Relaxed structures from a DFT study of ZnO (P63mc); wurtzite structure, in tension along [0001]

They can include metastable forms, forms that only their symmetry keeps from distorting, and reference structures, such as a clean host or a free molecule. Many lattices were held, and may come from another functional.

The crystal (ZnO), relaxed in r2SCAN with its tensile strain held at 1% and its other strains free:
{"group": "P6_3mc", "cell": {"a": 3.229, "c": 5.269}, "sites": [["O", "2b", "1/3", "2/3", 0.3767], ["Zn", "2b", "1/3", "2/3", 0.0003]]}

The crystal (ZnO), relaxed in r2SCAN with its tensile strain held at 2.5% and its other strains free:
{"group": "P6_3mc", "cell": {"a": 3.214, "c": 5.347}, "sites": [["O", "2b", "1/3", "2/3", 0.3745], ["Zn", "2b", "1/3", "2/3", 0.0025]]}

The crystal (ZnO), relaxed in r2SCAN with its tensile strain held at 5% and its other strains free:
{"group": "P6_3mc", "cell": {"a": 3.189, "c": 5.478}, "sites": [["O", "2b", "1/3", "2/3", 0.371], ["Zn", "2b", "1/3", "2/3", 0.006]]}

The crystal (ZnO), relaxed in r2SCAN with its tensile strain held at 7.5% and its other strains free:
{"group": "P6_3mc", "cell": {"a": 3.166, "c": 5.608}, "sites": [["O", "2b", "1/3", "2/3", 0.3682], ["Zn", "2b", "1/3", "2/3", 0.0088]]}

The crystal (ZnO), relaxed in r2SCAN with its tensile strain held at 10% and its other strains free:
{"group": "P6_3mc", "cell": {"a": 3.147, "c": 5.738}, "sites": [["O", "2b", "1/3", "2/3", 0.3665], ["Zn", "2b", "1/3", "2/3", 0.0105]]}

The crystal (ZnO), relaxed in r2SCAN with its tensile strain held at 12.5% and its other strains free:
{"group": "P6_3mc", "cell": {"a": 3.129, "c": 5.869}, "sites": [["O", "2b", "1/3", "2/3", 0.3653], ["Zn", "2b", "1/3", "2/3", 0.0117]]}

The crystal (ZnO), relaxed in r2SCAN with its tensile strain held at 15% and its other strains free:
{"group": "P6_3mc", "cell": {"a": 3.118, "c": 5.999}, "sites": [["O", "2b", "1/3", "2/3", 0.3653], ["Zn", "2b", "1/3", "2/3", 0.0117]]}

The crystal (ZnO), relaxed in r2SCAN with its tensile strain held at 17.5% and its other strains free:
{"group": "P6_3mc", "cell": {"a": 3.129, "c": 6.13}, "sites": [["O", "2b", "1/3", "2/3", 0.3708], ["Zn", "2b", "1/3", "2/3", 0.0062]]}

The crystal (ZnO), relaxed in r2SCAN with its tensile strain held at 20% and its other strains free:
{"group": "P6_3mc", "cell": {"a": 3.268, "c": 6.26}, "sites": [["O", "2b", "1/3", "2/3", 0.4364], ["Zn", "2b", "1/3", "2/3", 0.9406]]}

The crystal (ZnO), relaxed in r2SCAN with its tensile strain held at 18.75% and its other strains free:
{"group": "P6_3mc", "cell": {"a": 3.156, "c": 6.195}, "sites": [["O", "2b", "1/3", "2/3", 0.3793], ["Zn", "2b", "1/3", "2/3", 0.9977]]}

The crystal (ZnO), relaxed in r2SCAN with its tensile strain held at 18.12% and its other strains free:
{"group": "P6_3mc", "cell": {"a": 3.134, "c": 6.162}, "sites": [["O", "2b", "1/3", "2/3", 0.3728], ["Zn", "2b", "1/3", "2/3", 0.0042]]}

The crystal (ZnO), relaxed in r2SCAN with its tensile strain held at 16.59% and its other strains free:
{"group": "P6_3mc", "cell": {"a": 3.121, "c": 6.082}, "sites": [["O", "2b", "1/3", "2/3", 0.3681], ["Zn", "2b", "1/3", "2/3", 0.0089]]}

The crystal (ZnO), relaxed in PBEsol with its tensile strain held at 1% and its other strains free:
{"group": "P6_3mc", "cell": {"a": 3.221, "c": 5.269}, "sites": [["O", "2b", "1/3", "2/3", 0.3763], ["Zn", "2b", "1/3", "2/3", 0.0007]]}

The crystal (ZnO), relaxed in PBEsol with its tensile strain held at 2.5% and its other strains free:
{"group": "P6_3mc", "cell": {"a": 3.205, "c": 5.348}, "sites": [["O", "2b", "1/3", "2/3", 0.3739], ["Zn", "2b", "1/3", "2/3", 0.0031]]}

The crystal (ZnO), relaxed in PBEsol with its tensile strain held at 5% and its other strains free:
{"group": "P6_3mc", "cell": {"a": 3.18, "c": 5.478}, "sites": [["O", "2b", "1/3", "2/3", 0.3706], ["Zn", "2b", "1/3", "2/3", 0.0064]]}

The crystal (ZnO), relaxed in PBEsol with its tensile strain held at 7.5% and its other strains free:
{"group": "P6_3mc", "cell": {"a": 3.157, "c": 5.608}, "sites": [["O", "2b", "1/3", "2/3", 0.3678], ["Zn", "2b", "1/3", "2/3", 0.0092]]}

The crystal (ZnO), relaxed in PBEsol with its tensile strain held at 10% and its other strains free:
{"group": "P6_3mc", "cell": {"a": 3.135, "c": 5.739}, "sites": [["O", "2b", "1/3", "2/3", 0.3656], ["Zn", "2b", "1/3", "2/3", 0.0114]]}

The crystal (ZnO), relaxed in PBEsol with its tensile strain held at 12.5% and its other strains free:
{"group": "P6_3mc", "cell": {"a": 3.118, "c": 5.869}, "sites": [["O", "2b", "1/3", "2/3", 0.3645], ["Zn", "2b", "1/3", "2/3", 0.0125]]}

The crystal (ZnO), relaxed in PBEsol with its tensile strain held at 15% and its other strains free:
{"group": "P6_3mc", "cell": {"a": 3.11, "c": 6.0}, "sites": [["O", "2b", "1/3", "2/3", 0.3654], ["Zn", "2b", "1/3", "2/3", 0.0116]]}

The crystal (ZnO), relaxed in PBEsol with its tensile strain held at 17.5% and its other strains free:
{"group": "P6_3mc", "cell": {"a": 3.118, "c": 6.13}, "sites": [["O", "2b", "1/3", "2/3", 0.3699], ["Zn", "2b", "1/3", "2/3", 0.0071]]}

The crystal (ZnO), relaxed in PBEsol with its tensile strain held at 20% and its other strains free:
{"group": "P6_3mc", "cell": {"a": 3.26, "c": 6.26}, "sites": [["O", "2b", "1/3", "2/3", 0.4374], ["Zn", "2b", "1/3", "2/3", 0.9396]]}

The crystal (ZnO), relaxed in PBEsol with its tensile strain held at 18.75% and its other strains free:
{"group": "P6_3mc", "cell": {"a": 3.254, "c": 6.195}, "sites": [["O", "2b", "1/3", "2/3", 0.4235], ["Zn", "2b", "1/3", "2/3", 0.9535]]}

The crystal (ZnO), relaxed in PBEsol with its tensile strain held at 18.12% and its other strains free:
{"group": "P6_3mc", "cell": {"a": 3.127, "c": 6.162}, "sites": [["O", "2b", "1/3", "2/3", 0.3729], ["Zn", "2b", "1/3", "2/3", 0.0041]]}

The crystal (ZnO), relaxed in PBEsol with its tensile strain held at 16.53% and its other strains free:
{"group": "P6_3mc", "cell": {"a": 3.112, "c": 6.079}, "sites": [["O", "2b", "1/3", "2/3", 0.3674], ["Zn", "2b", "1/3", "2/3", 0.0096]]}

The crystal (ZnO), relaxed in RPBE with its tensile strain held at 1% and its other strains free:
{"group": "P6_3mc", "cell": {"a": 3.31, "c": 5.409}, "sites": [["O", "2b", "1/3", "2/3", 0.3767], ["Zn", "2b", "1/3", "2/3", 0.0003]]}

The crystal (ZnO), relaxed in RPBE with its tensile strain held at 2.5% and its other strains free:
{"group": "P6_3mc", "cell": {"a": 3.296, "c": 5.489}, "sites": [["O", "2b", "1/3", "2/3", 0.3748], ["Zn", "2b", "1/3", "2/3", 0.0022]]}

The crystal (ZnO), relaxed in RPBE with its tensile strain held at 5% and its other strains free:
{"group": "P6_3mc", "cell": {"a": 3.275, "c": 5.623}, "sites": [["O", "2b", "1/3", "2/3", 0.3721], ["Zn", "2b", "1/3", "2/3", 0.0049]]}

The crystal (ZnO), relaxed in RPBE with its tensile strain held at 7.5% and its other strains free:
{"group": "P6_3mc", "cell": {"a": 3.257, "c": 5.757}, "sites": [["O", "2b", "1/3", "2/3", 0.3704], ["Zn", "2b", "1/3", "2/3", 0.0066]]}

The crystal (ZnO), relaxed in RPBE with its tensile strain held at 10% and its other strains free:
{"group": "P6_3mc", "cell": {"a": 3.243, "c": 5.891}, "sites": [["O", "2b", "1/3", "2/3", 0.3701], ["Zn", "2b", "1/3", "2/3", 0.0069]]}

The crystal (ZnO), relaxed in RPBE with its tensile strain held at 15% and its other strains free:
{"group": "P6_3mc", "cell": {"a": 3.286, "c": 6.159}, "sites": [["O", "2b", "1/3", "2/3", 0.3927], ["Zn", "2b", "1/3", "2/3", 0.9843]]}

The crystal (ZnO), relaxed in RPBE with its tensile strain held at 13.75% and its other strains free:
{"group": "P6_3mc", "cell": {"a": 3.246, "c": 6.092}, "sites": [["O", "2b", "1/3", "2/3", 0.3765], ["Zn", "2b", "1/3", "2/3", 0.0005]]}

The crystal (ZnO), relaxed in RPBE with its tensile strain held at 12.5% and its other strains free:
{"group": "P6_3mc", "cell": {"a": 3.239, "c": 6.025}, "sites": [["O", "2b", "1/3", "2/3", 0.3725], ["Zn", "2b", "1/3", "2/3", 0.0045]]}
